Relaxed structures from a DFT study of RuCp2 adsorbed on bare InP(110)

They can include metastable forms and reference structures, such as a clean host or a free molecule. Learned potentials proposed many of the starting structures, and made any amorphous part.

A slab (C10H10In30P30Ru), relaxed in r2SCAN+rVV10 with the first 24 atoms held:
81
Lattice="12.4857 0 0 0 11.7716 0 0 0 30" pbc="T T F"
P 2.082 1.655 5
P 6.243 1.657 5.001
P 10.404 1.655 5
P 2.081 7.543 5.002
P 6.243 7.545 5.001
P 10.405 7.543 5.002
In 0 0.414 5.651
In 4.163 0.413 5.651
In 8.323 0.413 5.651
In 0 6.3 5.651
In 4.162 6.301 5.651
In 8.323 6.301 5.651
In 2.083 2.927 7.23
In 6.243 2.928 7.231
In 10.403 2.927 7.23
In 2.08 8.813 7.234
In 6.243 8.815 7.232
In 10.406 8.813 7.234
P 0 4.403 7.308
P 4.162 4.407 7.311
P 8.323 4.407 7.311
P 0 10.293 7.313
P 4.161 10.292 7.313
P 8.325 10.292 7.313
In 0 0.019 9.387
In 4.162 0.018 9.383
In 8.326 0.019 9.383
P 2.082 1.517 9.395
P 6.243 1.515 9.393
P 10.405 1.519 9.394
In 0.004 5.885 9.39
In 4.164 5.89 9.4
In 8.321 5.888 9.397
P 2.081 7.385 9.384
P 6.244 7.388 9.384
P 10.408 7.381 9.386
P 4.157 10.278 11.442
P 8.325 10.273 11.436
P 0.007 4.407 11.482
P 4.17 4.433 11.49
P 8.318 4.412 11.493
In 2.083 8.794 11.542
In 6.236 8.8 11.541
In 10.412 8.813 11.531
P 0.007 10.288 11.453
In 2.101 2.94 11.552
In 6.234 2.93 11.555
In 10.404 2.938 11.554
In 0.001 0.404 13.111
In 4.164 0.381 13.107
In 8.349 0.379 13.095
In 0.005 6.32 13.124
In 8.312 6.332 13.134
In 4.177 6.228 13.298
P 2.088 1.632 13.777
P 6.261 1.594 13.761
P 10.407 1.642 13.777
P 2.079 7.562 13.775
P 6.247 7.588 13.782
P 10.407 7.557 13.773
H 4.225 3.528 14.488
C 4.423 4.299 15.217
H 6.651 4.214 15.446
C 5.71 4.631 15.772
H 2.36 5.007 15.782
C 3.425 5.049 15.949
H 3.918 0.946 16.72
C 5.507 5.601 16.798
C 4.106 5.857 16.91
Ru 4.481 3.739 17.308
H 6.282 6.07 17.384
C 4.113 1.607 17.55
H 3.64 6.552 17.591
H 6.341 1.54 17.738
C 5.396 1.925 18.088
H 2.064 2.312 18.111
C 3.129 2.336 18.285
C 5.207 2.855 19.157
C 3.804 3.108 19.279
H 5.984 3.288 19.767
H 3.339 3.766 19.996

A slab (C10H10In30P30Ru), relaxed in r2SCAN+rVV10 with the first 24 atoms held:
81
Lattice="12.4857 0 0 0 11.7716 0 0 0 30" pbc="T T F"
P 2.082 1.655 5
P 6.243 1.657 5.001
P 10.404 1.655 5
P 2.081 7.543 5.002
P 6.243 7.545 5.001
P 10.405 7.543 5.002
In 0 0.414 5.651
In 4.163 0.413 5.651
In 8.323 0.413 5.651
In 0 6.3 5.651
In 4.162 6.301 5.651
In 8.323 6.301 5.651
In 2.083 2.927 7.23
In 6.243 2.928 7.231
In 10.403 2.927 7.23
In 2.08 8.813 7.234
In 6.243 8.815 7.232
In 10.406 8.813 7.234
P 0 4.403 7.308
P 4.162 4.407 7.311
P 8.323 4.407 7.311
P 0 10.293 7.313
P 4.161 10.292 7.313
P 8.325 10.292 7.313
In -0.001 0.006 9.401
In 4.16 0.003 9.394
In 8.328 0.003 9.398
P 2.082 1.501 9.383
P 6.243 1.498 9.386
P 10.405 1.504 9.385
In 0.002 5.899 9.38
In 4.164 5.903 9.386
In 8.324 5.903 9.383
P 2.081 7.4 9.395
P 6.245 7.403 9.394
P 10.407 7.399 9.394
P 0.007 4.391 11.442
P 8.327 4.389 11.439
In 2.082 2.908 11.542
In 6.241 2.927 11.532
In 10.415 2.913 11.544
P 4.159 4.4 11.452
P 4.159 10.292 11.483
P 8.334 10.297 11.493
P 12.483 10.319 11.49
In 2.066 8.824 11.551
In 6.247 8.824 11.554
In 10.419 8.816 11.555
In 4.16 0.434 13.126
In 8.338 0.443 13.135
In 0.005 6.267 13.105
In 4.169 6.288 13.11
In 8.308 6.268 13.097
In 12.475 0.34 13.301
P 2.087 1.676 13.775
P 6.244 1.67 13.773
P 10.403 1.698 13.786
P 2.082 7.516 13.775
P 6.247 7.528 13.777
P 10.396 7.484 13.763
H 0.028 9.448 14.493
C 12.29 10.204 15.232
H 10.062 10.072 15.428
C 10.99 10.499 15.777
H 1.846 10.939 15.842
C 0.779 10.953 15.996
H 0.299 6.815 16.657
C 11.161 11.447 16.828
C 0.069 11.726 16.965
Ru 12.217 9.593 17.308
H 10.37 0.115 17.415
C 0.108 7.457 17.503
H 0.513 0.641 17.669
H 10.367 7.378 17.709
C 11.314 7.759 18.059
H 2.159 8.158 18.06
C 1.096 8.175 18.244
C 11.51 8.667 19.144
C 0.426 8.924 19.259
H 10.736 9.084 19.77
H 0.895 9.568 19.986

A slab (C10H10In30P30Ru), relaxed in r2SCAN+rVV10 with the first 24 atoms held:
81
Lattice="12.4857 0 0 0 11.7716 0 0 0 30" pbc="T T F"
P 2.082 1.655 5
P 6.243 1.657 5.001
P 10.404 1.655 5
P 2.081 7.543 5.002
P 6.243 7.545 5.001
P 10.405 7.543 5.002
In 0 0.414 5.651
In 4.163 0.413 5.651
In 8.323 0.413 5.651
In 0 6.3 5.651
In 4.162 6.301 5.651
In 8.323 6.301 5.651
In 2.083 2.927 7.23
In 6.243 2.928 7.231
In 10.403 2.927 7.23
In 2.08 8.813 7.234
In 6.243 8.815 7.232
In 10.406 8.813 7.234
P 0 4.403 7.308
P 4.162 4.407 7.311
P 8.323 4.407 7.311
P 0 10.293 7.313
P 4.161 10.292 7.313
P 8.325 10.292 7.313
In 0 0.005 9.393
In 4.168 0.004 9.397
In 8.325 0.006 9.4
P 2.084 1.499 9.386
P 6.246 1.504 9.386
P 10.407 1.502 9.383
In 0.004 5.9 9.383
In 4.165 5.903 9.384
In 8.326 5.902 9.383
P 2.084 7.401 9.395
P 6.246 7.401 9.394
P 10.408 7.399 9.394
P 0.001 4.399 11.449
P 4.17 4.391 11.442
P 8.332 4.393 11.445
In 2.084 2.928 11.532
In 6.256 2.912 11.548
In 10.408 2.91 11.541
In 10.395 8.824 11.549
P 0.001 10.294 11.482
P 4.175 10.297 11.491
P 8.326 10.319 11.489
In 2.088 8.823 11.553
In 6.261 8.818 11.555
In 0.002 0.436 13.124
In 4.179 0.441 13.135
In 0.014 6.286 13.106
In 4.154 6.273 13.1
In 8.333 6.27 13.107
In 8.32 0.338 13.302
P 2.086 1.671 13.773
P 6.246 1.693 13.788
P 10.415 1.679 13.774
P 2.089 7.529 13.777
P 6.241 7.491 13.767
P 10.414 7.515 13.772
H 8.399 9.454 14.489
C 8.194 10.208 15.235
H 5.967 10.098 15.465
C 6.905 10.511 15.803
H 10.252 10.915 15.82
C 9.188 10.938 15.993
H 8.757 6.816 16.632
C 7.102 11.448 16.86
C 8.501 11.711 16.978
Ru 8.146 9.579 17.308
H 6.325 0.12 17.462
C 8.549 7.446 17.483
H 8.963 0.614 17.681
H 6.322 7.335 17.666
C 7.26 7.724 18.03
H 10.585 8.166 18.067
C 9.52 8.168 18.241
C 7.434 8.623 19.127
C 8.831 8.896 19.258
H 6.649 9.023 19.749
H 9.285 9.539 19.996

A slab (C10H10In30P30Ru), relaxed in r2SCAN+rVV10 with the first 24 atoms held:
81
Lattice="12.4857 0 0 0 11.7716 0 0 0 30" pbc="T T F"
P 2.082 1.655 5
P 6.243 1.657 5.001
P 10.404 1.655 5
P 2.081 7.543 5.002
P 6.243 7.545 5.001
P 10.405 7.543 5.002
In 0 0.414 5.651
In 4.163 0.413 5.651
In 8.323 0.413 5.651
In 0 6.3 5.651
In 4.162 6.301 5.651
In 8.323 6.301 5.651
In 2.083 2.927 7.23
In 6.243 2.928 7.231
In 10.403 2.927 7.23
In 2.08 8.813 7.234
In 6.243 8.815 7.232
In 10.406 8.813 7.234
P 0 4.403 7.308
P 4.162 4.407 7.311
P 8.323 4.407 7.311
P 0 10.293 7.313
P 4.161 10.292 7.313
P 8.325 10.292 7.313
In 4.163 0.003 9.394
In 8.324 0.003 9.404
In 12.481 0.003 9.398
P 2.081 1.498 9.386
P 6.241 1.499 9.383
P 10.403 1.502 9.383
In 0.001 5.902 9.379
In 4.161 5.904 9.386
In 8.321 5.904 9.382
P 2.08 7.403 9.395
P 6.243 7.403 9.395
P 10.404 7.399 9.394
P 0 4.39 11.435
P 8.314 4.39 11.439
In 2.085 2.927 11.532
In 6.241 2.905 11.542
In 10.396 2.918 11.536
P 4.166 4.401 11.453
P 4.164 10.292 11.483
P 8.329 10.323 11.499
P 12.473 10.299 11.496
In 2.074 8.824 11.555
In 6.259 8.828 11.551
In 10.388 8.816 11.556
In 4.167 0.43 13.128
In 12.474 0.448 13.135
In 0.011 6.267 13.095
In 4.15 6.29 13.111
In 8.312 6.262 13.105
In 8.346 0.351 13.306
P 2.084 1.671 13.774
P 6.239 1.675 13.777
P 10.415 1.715 13.779
P 2.072 7.528 13.778
P 6.24 7.516 13.773
P 10.405 7.477 13.76
H 8.104 9.574 14.605
H 10.698 9.964 15.248
C 8.484 10.315 15.297
C 9.861 10.481 15.693
H 6.607 11.253 16.124
C 7.68 11.152 16.162
C 9.901 11.438 16.748
H 7.636 7.05 16.838
C 8.565 0.078 17.037
H 10.792 0.026 17.239
H 10.267 7.217 17.408
Ru 8.736 9.69 17.358
C 8.079 7.632 17.632
H 8.272 0.802 17.781
C 9.472 7.725 17.933
C 7.371 8.472 18.544
H 6.302 8.618 18.57
C 9.626 8.626 19.031
C 8.326 9.088 19.409
H 10.558 8.908 19.494
H 8.107 9.778 20.209
